Relaxed structures from a DFT study of a free-standing (110) film of 8 cation layers cut from monoclinic (P21/c) ZrO2; at -1.5% biaxial strain, bare

They can include metastable forms, forms that only their symmetry keeps from distorting, and reference structures, such as a clean host or a free molecule. Many lattices were held, and may come from another functional. Learned potentials proposed many of the starting structures, and made any amorphous part.

A bulk crystal (ZrO2), relaxed in r2SCAN+rVV10 with the lattice of the film's plane held:
{"group": "P-1", "cell": {"a": 5.092, "b": 5.212, "c": 5.234, "alpha": 90.32, "beta": 91.3, "gamma": 98.73}, "sites": [["O", "2i", 0.0809, 0.823, 0.8563], ["O", "2i", 0.0818, 0.3239, 0.6422], ["O", "2i", 0.4447, 0.4846, 0.2401], ["O", "2i", 0.4484, 0.9831, 0.2594], ["Zr", "2i", 0.2742, 0.2096, 0.9597], ["Zr", "2i", 0.279, 0.7111, 0.5396]]}

A film (32 O and 16 Zr atoms), relaxed in r2SCAN+rVV10:
48
Lattice="5.2119 0 0 -0.8021 7.1737 0 0 0 27.2" pbc="T T F"
O 3.39 1.949 7.009
O 0.695 1.831 7.057
O 2.268 6.176 7.158
Zr 4.727 3.504 7.374
O -0.356 5.569 7.36
Zr 4.624 0.207 7.507
O 1.192 3.826 8.5
Zr 2.112 2.02 8.671
Zr 1.304 5.832 8.844
O 0.831 0.326 9.146
O 3.814 3.329 9.082
O 3.477 0.391 9.251
O 2.505 5.393 10.612
O -0.092 5.281 10.681
O 2.066 2.503 10.758
Zr 3.918 7.037 10.926
Zr 3.825 3.67 11.133
O 4.677 1.847 11.434
O 1.308 0.164 12.05
Zr 1.296 5.513 12.42
Zr 1.252 2.124 12.6
O 3.126 6.612 12.768
O 2.627 3.803 12.905
O 0.012 3.879 12.865
O -0.066 1.57 14.335
O 2.531 1.646 14.294
O 1.23 6.011 14.433
Zr 3.906 3.326 14.6
Zr 3.061 7.11 14.78
O 3.85 5.285 15.151
O 0.483 3.602 15.764
Zr 1.334 1.778 16.066
Zr 0.44 5.586 16.274
O 3.095 2.945 16.442
O 0.04 0.168 16.52
O 2.654 0.057 16.589
O 1.683 5.058 17.949
O 1.344 2.122 18.117
O 4.33 5.122 18.054
Zr 3.055 6.789 18.357
Zr 3.049 3.428 18.528
O 3.966 1.621 18.703
Zr 0.538 5.241 19.693
Zr 0.434 1.946 19.825
O -0.495 7.053 19.838
O 2.093 6.444 20.044
O 4.466 3.618 20.143
O 1.772 3.498 20.191
